Relaxed structures from a DFT study of these cases:
- HfCl4 adsorbed on a full inhibitor layer of methanesulfonic acid (bound by MeSO3H → CH3SO3* + ½ H2; 5.4 per nm²) on bare Cu(111)
- the reaction HfCl4 → HfCl3* + Cl* at a full inhibitor layer of methanesulfonic acid (bound by MeSO3H → CH3SO3* + ½ H2; 5.4 per nm²) on bare Cu(111)
- the reaction [CH3O3S]* + HfCl4 → Cl* + [CH3O3S]HfCl3* at a full inhibitor layer of methanesulfonic acid (bound by MeSO3H → CH3SO3* + ½ H2; 5.4 per nm²) on bare Cu(111)
- HfCl4 adsorbed on a full inhibitor layer of methanesulfonic acid (bound by MeSO3H → CH3SO3* + ½ H2; 5.4 per nm²), less one molecule per cell, on bare Cu(111)

They can include metastable forms and reference structures, such as a clean host or a free molecule. Learned potentials proposed many of the starting structures, and made any amorphous part.

A slab (C8Cl4Cu108H24HfO24S8), relaxed in r2SCAN+rVV10 with the first 54 atoms held:
177
Lattice="13.0813 0 0 -6.5407 11.3288 0 0 0 30" pbc="T T F"
Cu 2.907 0 6
Cu 7.267 0 6
Cu 11.628 0 6
Cu 0.727 1.259 6
Cu 5.087 1.259 6
Cu 9.448 1.259 6
Cu -1.454 2.518 6
Cu 2.907 2.518 6
Cu 7.267 2.518 6
Cu 0.727 3.776 6
Cu 5.087 3.776 6
Cu 9.448 3.776 6
Cu -1.454 5.035 6
Cu 2.907 5.035 6
Cu 7.267 5.035 6
Cu -3.634 6.294 6
Cu 0.727 6.294 6
Cu 5.087 6.294 6
Cu -1.454 7.553 6
Cu 2.907 7.553 6
Cu 7.267 7.553 6
Cu -3.634 8.811 6
Cu 0.727 8.811 6
Cu 5.087 8.811 6
Cu -5.814 10.07 6
Cu -1.453 10.07 6
Cu 2.907 10.07 6
Cu 1.454 0 8.056
Cu 5.814 0 8.056
Cu 10.174 0 8.056
Cu -0.727 1.259 8.056
Cu 3.634 1.259 8.056
Cu 7.994 1.259 8.056
Cu 1.454 2.518 8.056
Cu 5.814 2.518 8.056
Cu 10.174 2.518 8.056
Cu -0.727 3.776 8.056
Cu 3.634 3.776 8.056
Cu 7.994 3.776 8.056
Cu -2.907 5.035 8.056
Cu 1.454 5.035 8.056
Cu 5.814 5.035 8.056
Cu -0.727 6.294 8.056
Cu 3.634 6.294 8.056
Cu 7.994 6.294 8.056
Cu -2.907 7.553 8.056
Cu 1.454 7.553 8.056
Cu 5.814 7.553 8.056
Cu -5.087 8.811 8.056
Cu -0.727 8.811 8.056
Cu 3.634 8.811 8.056
Cu -2.907 10.07 8.056
Cu 1.454 10.07 8.056
Cu 5.814 10.07 8.056
Cu 6.524 1.248 10.132
Cu 10.887 1.247 10.119
Cu 2.167 1.251 10.101
Cu -0.012 2.486 10.127
Cu 4.345 2.512 10.12
Cu 8.707 2.497 10.104
Cu 2.166 3.759 10.075
Cu 6.529 3.754 10.135
Cu 10.891 3.752 10.129
Cu -0.026 5.002 10.1
Cu 4.351 5.013 10.12
Cu 8.715 5.001 10.094
Cu -2.164 6.283 10.096
Cu 2.184 6.272 10.088
Cu 6.531 6.259 10.089
Cu 4.356 7.533 10.075
Cu 8.717 7.533 10.072
Cu -0.01 7.56 10.115
Cu -2.196 8.792 10.137
Cu 2.149 8.795 10.087
Cu 6.527 8.799 10.088
Cu -4.381 10.031 10.107
Cu 4.347 10.055 10.076
Cu -2.17 11.307 10.09
Cu 2.155 11.327 10.118
Cu 6.531 11.304 10.129
Cu -0.01 10.049 10.155
Cu 9.456 6.276 12.048
Cu -3.65 11.285 12.048
Cu 5.023 1.272 12.121
Cu 2.873 2.489 12.13
Cu 0.684 3.77 12.119
Cu 9.45 3.769 12.141
Cu 2.891 5.039 12.133
Cu 7.325 5.045 12.136
Cu 0.726 6.276 12.06
Cu 5.075 6.314 12.105
Cu 2.887 7.51 12.073
Cu 7.257 7.522 12.053
Cu 5.085 8.797 12.073
Cu 2.878 10.056 12.062
Cu 5.025 11.273 12.113
Cu 0.748 1.188 12.163
Cu 9.431 1.23 12.161
Cu 7.25 2.502 12.164
Cu 11.624 2.507 12.158
Cu 5.093 3.77 12.168
Cu -1.47 5.019 12.164
Cu -1.428 7.519 12.162
Cu -3.65 8.761 12.159
Cu 0.744 8.777 12.244
Cu -1.495 10.018 12.158
Cu 7.253 10.021 12.172
Cu 0.722 11.302 12.167
O 8.734 2.546 13.742
O 3.502 8.412 13.843
Cl 2.106 3.783 13.917
O 4.826 1.225 14.142
O 5.234 6.446 14.117
O -3.976 8.201 14.084
O 6.958 9.342 14.095
O 4.917 11.315 14.135
O 7.008 0.116 14.156
O 0.613 0.973 14.209
O -1.347 2.41 14.211
O 5.195 4.013 14.168
O -1.815 5.121 14.199
O 7.327 5.212 14.177
O -1.168 7.454 14.178
O -1.581 10.128 14.185
O 1.186 8.764 14.415
S 5.605 0.061 14.616
S 12.287 1.107 14.633
S 5.905 5.223 14.615
S 2.492 8.387 14.936
S -1.275 6.241 14.983
S -5.024 8.821 14.951
H -3.958 10.936 14.984
S 8.555 2.382 15.28
O 7.171 2.567 15.627
H 9.014 4.633 15.637
O 0.026 5.851 15.581
O 2.483 7.052 15.593
H 3.09 10.506 15.649
O 9.194 1.162 15.708
C -4.256 10.202 15.729
H 10.489 3.616 15.769
H -3.364 6.716 15.901
C 9.436 3.707 16.014
O 7.606 7.933 15.989
C 3.075 9.525 16.119
C -2.365 6.589 16.309
H -3.391 9.806 16.257
C 5.613 0.078 16.36
C 12.232 1.05 16.379
C 5.86 5.305 16.355
H 4.074 9.188 16.397
H -4.96 10.649 16.425
H 4.815 5.414 16.638
H 6.445 6.178 16.636
H 12.565 0.058 16.682
H 4.581 0.173 16.691
H 6.176 0.957 16.661
H 11.194 1.209 16.661
H 6.257 4.367 16.733
H -0.469 10.474 16.687
H -0.169 1.81 16.761
H -2.001 7.508 16.767
O 2.369 4.369 16.915
O 4.26 2.844 16.995
H -2.303 5.777 17.03
H 2.399 9.503 16.972
O 1.964 1.973 17.054
H 9.262 3.607 17.086
Hf 1.392 6.122 17.237
S 2.898 3.011 17.416
Cl 0.262 8.237 17.694
Cl -0.169 4.953 18.63
Cl 3.128 6.764 18.743
C 2.885 3.177 19.174
H 3.525 4.013 19.448
H 1.865 3.346 19.509
H 3.277 2.242 19.572

A slab (C8Cl4Cu108H24HfO24S8), relaxed in r2SCAN+rVV10 with the first 54 atoms held:
177
Lattice="13.0813 0 0 -6.5407 11.3288 0 0 0 30" pbc="T T F"
Cu 2.907 0 6
Cu 7.267 0 6
Cu 11.628 0 6
Cu 0.727 1.259 6
Cu 5.087 1.259 6
Cu 9.448 1.259 6
Cu -1.454 2.518 6
Cu 2.907 2.518 6
Cu 7.267 2.518 6
Cu 0.727 3.776 6
Cu 5.087 3.776 6
Cu 9.448 3.776 6
Cu -1.454 5.035 6
Cu 2.907 5.035 6
Cu 7.267 5.035 6
Cu -3.634 6.294 6
Cu 0.727 6.294 6
Cu 5.087 6.294 6
Cu -1.454 7.553 6
Cu 2.907 7.553 6
Cu 7.267 7.553 6
Cu -3.634 8.811 6
Cu 0.727 8.811 6
Cu 5.087 8.811 6
Cu -5.814 10.07 6
Cu -1.453 10.07 6
Cu 2.907 10.07 6
Cu 1.454 0 8.056
Cu 5.814 0 8.056
Cu 10.174 0 8.056
Cu -0.727 1.259 8.056
Cu 3.634 1.259 8.056
Cu 7.994 1.259 8.056
Cu 1.454 2.518 8.056
Cu 5.814 2.518 8.056
Cu 10.174 2.518 8.056
Cu -0.727 3.776 8.056
Cu 3.634 3.776 8.056
Cu 7.994 3.776 8.056
Cu -2.907 5.035 8.056
Cu 1.454 5.035 8.056
Cu 5.814 5.035 8.056
Cu -0.727 6.294 8.056
Cu 3.634 6.294 8.056
Cu 7.994 6.294 8.056
Cu -2.907 7.553 8.056
Cu 1.454 7.553 8.056
Cu 5.814 7.553 8.056
Cu -5.087 8.811 8.056
Cu -0.727 8.811 8.056
Cu 3.634 8.811 8.056
Cu -2.907 10.07 8.056
Cu 1.454 10.07 8.056
Cu 5.814 10.07 8.056
Cu -2.204 8.772 10.045
Cu 6.529 1.231 10.115
Cu 10.881 1.249 10.149
Cu 2.165 1.26 10.083
Cu -0.023 2.514 10.127
Cu 4.355 2.5 10.111
Cu 8.732 2.512 10.131
Cu 2.174 3.762 10.093
Cu 6.53 3.767 10.106
Cu 10.894 3.76 10.141
Cu 0.014 5.023 10.132
Cu 4.348 5.012 10.125
Cu 8.71 5.011 10.128
Cu -2.193 6.252 10.08
Cu 6.527 6.279 10.146
Cu 0.004 7.511 10.097
Cu 4.358 7.53 10.099
Cu 8.683 7.52 10.092
Cu 2.18 8.797 10.077
Cu 6.527 8.796 10.141
Cu -4.386 10.059 10.065
Cu -0.009 10.058 10.086
Cu 4.35 10.06 10.092
Cu -2.181 11.316 10.064
Cu 6.524 11.309 10.117
Cu 2.178 6.278 10.155
Cu 2.166 11.318 10.153
Cu -3.661 8.796 12.033
Cu -1.514 9.977 12.017
Cu -3.635 11.321 12.033
Cu 0.758 1.249 12.088
Cu 5.068 1.228 12.135
Cu 2.909 2.482 12.122
Cu 7.256 2.477 12.089
Cu 5.08 3.704 12.135
Cu -1.382 5.04 12.115
Cu 7.286 4.994 12.147
Cu -3.634 6.327 12.09
Cu 5.044 6.271 12.143
Cu -1.455 7.534 12.058
Cu 2.875 7.528 12.137
Cu 0.693 8.793 12.062
Cu 5.108 8.794 12.123
Cu 2.852 10.069 12.133
Cu 5.054 11.292 12.119
Cu 9.395 1.238 12.22
Cu 11.608 2.521 12.191
Cu 0.731 3.776 12.157
Cu 9.448 3.762 12.198
Cu 2.89 5.022 12.165
Cu 7.25 7.534 12.199
Cu -5.786 10.065 12.161
Cu 0.677 11.268 12.193
Cu 0.73 6.342 12.267
O 2.21 3.709 13.758
Cl 3.633 8.816 13.903
O -2.153 9.968 13.965
O 0.754 1.245 14.086
O -3.336 6.534 14.09
O -5.127 9.978 14.096
O 5.22 11.272 14.129
O 4.928 0.996 14.166
O 5.115 3.671 14.193
O 7.16 4.956 14.167
O -1.275 5.231 14.156
O 4.986 6.102 14.165
O 7.233 7.678 14.207
O 8.754 1.469 14.258
O 11.687 2.356 14.287
O 9.649 4.105 14.255
O 0.169 10.667 14.256
O 1.095 6.875 14.357
S -0.622 1.149 14.612
S 5.756 4.932 14.616
S -2.677 5.313 14.594
S -1.234 10.961 14.578
S 7.474 8.897 15.005
S 2.118 3.782 15.299
O -0.872 7.913 15.383
H 2.479 1.458 15.462
S 0.504 7.504 15.535
H -3.336 8.413 15.506
S 8.513 1.289 15.681
H 3.984 2.403 15.68
O 0.734 3.699 15.702
O 2.864 4.917 15.779
C 2.927 2.338 15.916
O 6.376 9.264 15.857
O 1.353 8.684 15.954
O 7.171 1.528 16.136
H 10.478 2.51 16.125
C -4.243 8.575 16.081
O 2.468 11.232 16.069
C -0.471 0.971 16.348
C -2.655 5.485 16.343
C -1.516 10.834 16.304
C 5.825 4.967 16.367
H 0.216 0.144 16.509
H -2.195 6.448 16.549
H -2.565 11.078 16.457
C 9.518 2.385 16.614
H 8.972 3.322 16.616
H 6.336 5.889 16.641
H -1.306 9.806 16.585
H -0.099 1.913 16.744
H 6.372 4.078 16.68
H 4.803 4.972 16.736
H 0.132 5.494 16.652
H 9.396 5.46 16.693
H 8.576 7.703 16.676
H -4.156 9.441 16.735
H 5.673 0.211 16.811
H 11.644 0.696 16.761
H -2.071 4.672 16.766
C 0.603 6.434 16.922
H 2.755 2.358 16.993
H 1.652 6.256 17.144
Hf 2.483 9.671 17.375
H 9.604 1.975 17.62
Cl 3.904 7.823 17.565
H 0.099 6.948 17.739
Cl 0.689 9.537 18.876
Cl 3.792 11.032 18.855

A slab (C8Cl4Cu108H24HfO24S8), relaxed in r2SCAN+rVV10 with the first 54 atoms held:
177
Lattice="13.0813 0 0 -6.5407 11.3288 0 0 0 30" pbc="T T F"
Cu 2.907 0 6
Cu 7.267 0 6
Cu 11.628 0 6
Cu 0.727 1.259 6
Cu 5.087 1.259 6
Cu 9.448 1.259 6
Cu -1.454 2.518 6
Cu 2.907 2.518 6
Cu 7.267 2.518 6
Cu 0.727 3.776 6
Cu 5.087 3.776 6
Cu 9.448 3.776 6
Cu -1.454 5.035 6
Cu 2.907 5.035 6
Cu 7.267 5.035 6
Cu -3.634 6.294 6
Cu 0.727 6.294 6
Cu 5.087 6.294 6
Cu -1.454 7.553 6
Cu 2.907 7.553 6
Cu 7.267 7.553 6
Cu -3.634 8.811 6
Cu 0.727 8.811 6
Cu 5.087 8.811 6
Cu -5.814 10.07 6
Cu -1.453 10.07 6
Cu 2.907 10.07 6
Cu 1.454 0 8.056
Cu 5.814 0 8.056
Cu 10.174 0 8.056
Cu -0.727 1.259 8.056
Cu 3.634 1.259 8.056
Cu 7.994 1.259 8.056
Cu 1.454 2.518 8.056
Cu 5.814 2.518 8.056
Cu 10.174 2.518 8.056
Cu -0.727 3.776 8.056
Cu 3.634 3.776 8.056
Cu 7.994 3.776 8.056
Cu -2.907 5.035 8.056
Cu 1.454 5.035 8.056
Cu 5.814 5.035 8.056
Cu -0.727 6.294 8.056
Cu 3.634 6.294 8.056
Cu 7.994 6.294 8.056
Cu -2.907 7.553 8.056
Cu 1.454 7.553 8.056
Cu 5.814 7.553 8.056
Cu -5.087 8.811 8.056
Cu -0.727 8.811 8.056
Cu 3.634 8.811 8.056
Cu -2.907 10.07 8.056
Cu 1.454 10.07 8.056
Cu 5.814 10.07 8.056
Cu 6.541 1.244 10.076
Cu 10.907 1.234 10.12
Cu 2.158 1.257 10.1
Cu -0.017 2.51 10.13
Cu 4.343 2.501 10.114
Cu 8.713 2.491 10.069
Cu 10.903 3.743 10.083
Cu 2.166 3.755 10.107
Cu 6.52 3.762 10.12
Cu -0.004 5.023 10.131
Cu 4.336 5.015 10.124
Cu 8.695 5.02 10.08
Cu -2.173 6.276 10.077
Cu 2.159 6.273 10.149
Cu 6.527 6.28 10.132
Cu 4.348 7.528 10.083
Cu 8.708 7.538 10.074
Cu -2.189 8.795 10.083
Cu 2.153 8.79 10.112
Cu 6.549 8.795 10.134
Cu -0.015 10.036 10.131
Cu 4.355 10.048 10.088
Cu -4.374 10.081 10.101
Cu -2.182 11.315 10.091
Cu 2.183 11.294 10.105
Cu 6.532 11.298 10.139
Cu -0.002 7.544 10.165
Cu 9.428 3.748 12.042
Cu 9.436 6.258 12.049
Cu 2.891 0.02 12.094
Cu 9.419 1.236 12.112
Cu 0.712 1.254 12.116
Cu 5.171 1.256 12.08
Cu 2.912 2.497 12.142
Cu 7.301 2.492 12.115
Cu 5.074 3.719 12.144
Cu -1.502 4.977 12.084
Cu 5.064 6.268 12.113
Cu 2.849 7.498 12.124
Cu -1.528 7.559 12.117
Cu -3.659 8.802 12.05
Cu 5.153 8.774 12.083
Cu -1.487 10.032 12.117
Cu 2.868 10.086 12.131
Cu 0.731 11.307 12.098
Cu 5.052 11.276 12.14
Cu 11.563 2.503 12.18
Cu 0.691 3.764 12.161
Cu 2.875 5.02 12.174
Cu 7.307 4.981 12.155
Cu 0.68 6.306 12.222
Cu 7.297 7.503 12.163
Cu -5.787 10.051 12.219
Cu 0.69 8.825 12.27
O 2.065 3.857 13.778
Cl 3.718 8.747 13.819
O 3.22 0.763 14.031
O 5.644 0.943 14.137
O 0.619 1.33 14.111
O -1.69 5.002 14.075
O 5.127 6.204 14.122
O -1.952 7.409 14.141
O 7.928 7.489 14.087
O -1.976 10.081 14.119
O 8.418 2.143 14.235
O 5.005 3.77 14.229
O 7.164 4.856 14.207
O -5.289 9.905 14.217
O 5.159 11.247 14.175
O 11.496 2.332 14.287
O 0.274 6.441 14.295
O 0.862 9.396 14.34
S 4.469 0.157 14.551
S 12.329 1.169 14.639
S 5.754 4.976 14.631
S -1.15 6.266 14.624
S 7.636 8.644 14.987
S 1.925 4.111 15.295
H 10.309 3.82 15.552
H 8.714 4.628 15.593
O 2.616 5.329 15.642
S 8.608 2.294 15.664
O 0.545 3.973 15.693
O 6.398 8.531 15.708
H -3.177 8.717 15.678
H 2.276 1.872 15.809
H 3.804 2.808 15.793
S 0.765 9.327 15.798
H 1.894 7.286 15.932
C 9.329 3.842 16.024
C 2.763 2.796 16.098
C -4.14 8.62 16.176
C 4.4 0.168 16.306
O 9.533 1.289 16.26
H 2.97 8.669 16.307
O -0.513 8.905 16.315
C -0.547 1.031 16.374
C 5.729 5.112 16.376
C -1.37 6.135 16.36
C 1.98 8.242 16.446
O 1.116 10.68 16.353
H 0.147 0.205 16.518
O 7.361 2.146 16.477
H -2.444 6.101 16.528
H 3.361 0.065 16.606
H 6.255 6.035 16.62
H 4.821 1.105 16.657
H -0.139 1.978 16.724
H -0.883 5.214 16.666
H 4.681 5.193 16.663
H -4.217 7.67 16.703
H -1.549 10.657 16.659
H 11.577 0.806 16.828
H 6.21 4.233 16.802
H -0.938 7.015 16.826
H -4.322 9.429 16.881
H 9.399 3.901 17.11
H 2.653 2.995 17.164
H 1.763 8.14 17.508
Hf 8.225 0.616 17.915
Cl 3.361 10.486 18.668
Cl 6.29 0.066 19.138
Cl 8.888 2.475 19.256

A slab (C8Cu108H24O24S8), relaxed in r2SCAN+rVV10 with the first 54 atoms held:
172
Lattice="13.0813 0 0 -6.5407 11.3288 0 0 0 25" pbc="T T F"
Cu 2.907 0 6
Cu 7.267 0 6
Cu 11.628 0 6
Cu 0.727 1.259 6
Cu 5.087 1.259 6
Cu 9.448 1.259 6
Cu -1.454 2.518 6
Cu 2.907 2.518 6
Cu 7.267 2.518 6
Cu 0.727 3.776 6
Cu 5.087 3.776 6
Cu 9.448 3.776 6
Cu -1.454 5.035 6
Cu 2.907 5.035 6
Cu 7.267 5.035 6
Cu -3.634 6.294 6
Cu 0.727 6.294 6
Cu 5.087 6.294 6
Cu -1.454 7.553 6
Cu 2.907 7.553 6
Cu 7.267 7.553 6
Cu -3.634 8.811 6
Cu 0.727 8.811 6
Cu 5.087 8.811 6
Cu -5.814 10.07 6
Cu -1.453 10.07 6
Cu 2.907 10.07 6
Cu 1.454 0 8.056
Cu 5.814 0 8.056
Cu 10.174 0 8.056
Cu -0.727 1.259 8.056
Cu 3.634 1.259 8.056
Cu 7.994 1.259 8.056
Cu 1.454 2.518 8.056
Cu 5.814 2.518 8.056
Cu 10.174 2.518 8.056
Cu -0.727 3.776 8.056
Cu 3.634 3.776 8.056
Cu 7.994 3.776 8.056
Cu -2.907 5.035 8.056
Cu 1.454 5.035 8.056
Cu 5.814 5.035 8.056
Cu -0.727 6.294 8.056
Cu 3.634 6.294 8.056
Cu 7.994 6.294 8.056
Cu -2.907 7.553 8.056
Cu 1.454 7.553 8.056
Cu 5.814 7.553 8.056
Cu -5.087 8.811 8.056
Cu -0.727 8.811 8.056
Cu 3.634 8.811 8.056
Cu -2.907 10.07 8.056
Cu 1.454 10.07 8.056
Cu 5.814 10.07 8.056
Cu 8.719 0.003 10.091
Cu 2.181 1.238 10.136
Cu 6.539 1.249 10.107
Cu 10.893 1.241 10.128
Cu -0.005 2.49 10.13
Cu 4.345 2.515 10.107
Cu 8.705 2.494 10.104
Cu 10.884 3.743 10.106
Cu 2.165 3.761 10.102
Cu 6.527 3.755 10.139
Cu -0.02 4.995 10.12
Cu 4.34 5.022 10.123
Cu 8.695 5.004 10.098
Cu -2.181 6.273 10.079
Cu 2.162 6.274 10.137
Cu 6.523 6.277 10.119
Cu -0.011 7.523 10.098
Cu 4.332 7.531 10.09
Cu 8.71 7.532 10.07
Cu -2.194 8.799 10.086
Cu 2.177 8.803 10.083
Cu 6.557 8.8 10.105
Cu 0.003 10.045 10.089
Cu -4.373 10.075 10.14
Cu 4.347 10.066 10.081
Cu -2.19 11.318 10.108
Cu 6.539 11.303 10.136
Cu 5.082 8.807 12.042
Cu 0.765 1.216 12.149
Cu 5.105 1.286 12.083
Cu 2.911 2.491 12.133
Cu 5.072 3.773 12.139
Cu 9.412 3.756 12.126
Cu -1.529 4.977 12.119
Cu 0.682 6.234 12.126
Cu 5.038 6.347 12.124
Cu 9.435 6.254 12.051
Cu -1.504 7.55 12.091
Cu 7.261 7.527 12.121
Cu 2.899 7.561 12.149
Cu -3.643 8.778 12.082
Cu 0.721 8.75 12.089
Cu -1.433 10.02 12.08
Cu 2.924 10.092 12.085
Cu 0.733 11.291 12.092
Cu 5.072 11.275 12.127
Cu 9.442 1.265 12.163
Cu 7.269 2.49 12.19
Cu 11.608 2.511 12.151
Cu 0.704 3.735 12.157
Cu 2.886 5.03 12.166
Cu 7.283 5.021 12.154
Cu 7.267 10.031 12.228
Cu -3.611 11.292 12.223
O 2.108 3.805 13.779
O 8.609 2.388 13.876
O 8.334 7.623 13.925
O 1.847 8.175 13.861
O 2.145 10.554 13.954
O 5.36 1.275 14.079
O 0.366 6.077 14.117
O -1.559 7.573 14.142
O -1.045 10.169 14.062
O 5.074 11.327 14.148
O 0.653 1.229 14.178
O 11.619 2.426 14.212
O 5.023 3.965 14.159
O 7.159 5.115 14.206
O -1.885 5.169 14.185
O 5.075 6.397 14.156
O -5.618 9.842 14.29
O -3.187 11.272 14.406
S 4.806 0.021 14.617
S 12.327 1.202 14.621
S 5.744 5.165 14.624
S -1.006 6.28 14.59
H 4.415 8.997 14.736
S 2.07 9.327 14.804
S 7.816 8.581 14.959
S 2.02 4 15.31
S 8.532 2.296 15.417
H -2.975 8.935 15.412
C 3.653 9.037 15.512
H 3.978 2.729 15.607
H 8.911 4.618 15.577
H 2.486 1.733 15.653
H 10.419 3.667 15.732
O 2.657 5.235 15.695
O 0.664 3.796 15.773
O 6.772 8.055 15.799
O 9.268 1.153 15.902
O 7.161 2.403 15.86
O 1.1 9.385 15.859
C 2.956 2.661 15.973
C 9.372 3.733 16.011
H 3.589 8.077 16.022
C -3.876 8.859 16.015
H 3.851 9.857 16.198
C 5.18 0.011 16.332
C -0.933 6.358 16.339
H 6.253 0.179 16.411
C 12.345 1.1 16.369
C 5.71 5.167 16.372
H 12.847 0.165 16.614
H -0.336 7.238 16.581
H -4.064 9.77 16.579
H 11.306 1.095 16.692
H -0.189 1.967 16.733
H 6.182 4.237 16.686
H 4.662 5.224 16.659
H -0.45 5.444 16.677
H 6.261 6.049 16.691
H -1.951 6.447 16.713
H -3.827 7.999 16.681
H -1.629 10.365 16.732
H 4.629 0.815 16.814
H 2.911 2.778 17.056
H 9.242 3.711 17.093

A slab (C7Cl4Cu108H21HfO21S7), relaxed in r2SCAN+rVV10 with the first 54 atoms held:
169
Lattice="13.0813 0 0 -6.5407 11.3288 0 0 0 25" pbc="T T F"
Cu 2.907 0 6
Cu 7.267 0 6
Cu 11.628 0 6
Cu 0.727 1.259 6
Cu 5.087 1.259 6
Cu 9.448 1.259 6
Cu -1.454 2.518 6
Cu 2.907 2.518 6
Cu 7.267 2.518 6
Cu 0.727 3.776 6
Cu 5.087 3.776 6
Cu 9.448 3.776 6
Cu -1.454 5.035 6
Cu 2.907 5.035 6
Cu 7.267 5.035 6
Cu -3.634 6.294 6
Cu 0.727 6.294 6
Cu 5.087 6.294 6
Cu -1.454 7.553 6
Cu 2.907 7.553 6
Cu 7.267 7.553 6
Cu -3.634 8.811 6
Cu 0.727 8.811 6
Cu 5.087 8.811 6
Cu -5.814 10.07 6
Cu -1.453 10.07 6
Cu 2.907 10.07 6
Cu 1.454 0 8.056
Cu 5.814 0 8.056
Cu 10.174 0 8.056
Cu -0.727 1.259 8.056
Cu 3.634 1.259 8.056
Cu 7.994 1.259 8.056
Cu 1.454 2.518 8.056
Cu 5.814 2.518 8.056
Cu 10.174 2.518 8.056
Cu -0.727 3.776 8.056
Cu 3.634 3.776 8.056
Cu 7.994 3.776 8.056
Cu -2.907 5.035 8.056
Cu 1.454 5.035 8.056
Cu 5.814 5.035 8.056
Cu -0.727 6.294 8.056
Cu 3.634 6.294 8.056
Cu 7.994 6.294 8.056
Cu -2.907 7.553 8.056
Cu 1.454 7.553 8.056
Cu 5.814 7.553 8.056
Cu -5.087 8.811 8.056
Cu -0.727 8.811 8.056
Cu 3.634 8.811 8.056
Cu -2.907 10.07 8.056
Cu 1.454 10.07 8.056
Cu 5.814 10.07 8.056
Cu 13.061 -0.001 10.093
Cu 6.528 1.248 10.111
Cu 10.895 1.245 10.132
Cu 2.171 1.261 10.09
Cu -0.008 2.506 10.135
Cu 4.351 2.506 10.129
Cu 8.717 2.493 10.084
Cu 10.898 3.749 10.133
Cu 2.16 3.765 10.103
Cu 6.541 3.766 10.122
Cu -0.018 5.008 10.141
Cu 4.331 5.007 10.095
Cu 8.713 5.004 10.097
Cu -2.175 6.274 10.103
Cu 2.164 6.28 10.142
Cu 6.543 6.277 10.116
Cu -0.024 7.52 10.1
Cu 4.333 7.523 10.087
Cu 8.701 7.555 10.116
Cu -2.201 8.795 10.124
Cu 2.188 8.787 10.107
Cu 6.527 8.786 10.078
Cu -0.006 10.045 10.066
Cu -4.368 10.056 10.071
Cu 4.337 10.061 10.11
Cu -2.168 11.316 10.087
Cu 2.179 11.305 10.111
Cu 0.718 8.775 12.045
Cu 7.249 10.049 12.039
Cu -3.615 11.313 12.044
Cu 0.787 1.204 12.119
Cu 9.427 1.221 12.129
Cu 2.913 2.494 12.145
Cu 7.26 2.48 12.135
Cu 5.106 3.762 12.126
Cu 9.422 3.752 12.122
Cu 2.887 5.017 12.15
Cu 0.701 6.289 12.14
Cu 5.065 6.267 12.069
Cu 9.426 6.291 12.059
Cu 5.072 8.762 12.06
Cu -1.449 10.062 12.098
Cu 5.064 11.243 12.145
Cu 0.708 11.3 12.079
Cu 5.068 1.265 12.174
Cu 11.63 2.483 12.177
Cu 0.708 3.752 12.172
Cu -1.522 4.994 12.175
Cu 7.303 5.038 12.157
Cu 2.91 7.522 12.193
Cu 7.229 7.542 12.184
Cu -1.51 7.579 12.154
Cu -3.665 8.821 12.163
Cu 2.871 10.047 12.18
O 2.204 3.78 13.769
O 4.948 4.651 14.018
O -0.429 10.292 13.992
O 0.525 6.249 14.128
O -4.055 9.378 14.105
O 0.852 1.023 14.158
O -1.243 2.282 14.189
Cl 8.811 2.328 14.206
O -1.676 5.183 14.229
O -1.494 7.612 14.233
O 3.156 7.67 14.162
O 6.945 8.103 14.178
O 2.623 10.049 14.158
O 5.262 11.173 14.182
O 4.861 1.025 14.285
O 7.316 5.168 14.275
S -0.555 1.057 14.628
S -0.854 6.34 14.643
S 6.096 4.711 14.936
S -0.876 11.32 14.938
H 9.216 6.667 15.042
S 8.028 8.715 14.995
S 2.682 8.815 14.995
S 2.069 3.932 15.312
H 2.567 1.649 15.583
O 6.272 3.378 15.569
H 4.919 9.187 15.631
O 6.829 0.567 15.653
H 4.024 2.683 15.718
O 0.689 3.733 15.685
O 1.461 8.579 15.718
H -2.733 10.172 15.707
O 2.696 5.143 15.769
H 5.673 6.814 15.787
C -4.191 7.397 15.78
C 2.977 2.576 15.978
O 7.538 9.586 16.031
C 5.669 5.815 16.221
C 3.978 9.057 16.162
C -1.832 10.551 16.184
H -3.339 7.843 16.289
C -0.535 1.035 16.372
C -0.744 6.336 16.389
H 4.666 5.538 16.546
H 8.221 6.934 16.499
Hf 7.707 2.208 16.636
H -1.218 9.75 16.595
H -0.035 0.116 16.669
H 11.511 1.056 16.705
H -0.006 1.93 16.69
H -0.231 5.415 16.657
H -0.156 7.209 16.665
H 3.734 9.945 16.741
H -1.753 6.351 16.793
H 3.987 8.178 16.803
H -2.055 11.303 16.941
H 6.409 5.706 17.013
H 2.844 2.639 17.058
Cl 8.892 4.19 17.185
Cl 9.245 0.74 17.659
Cl 6.104 2.15 18.36
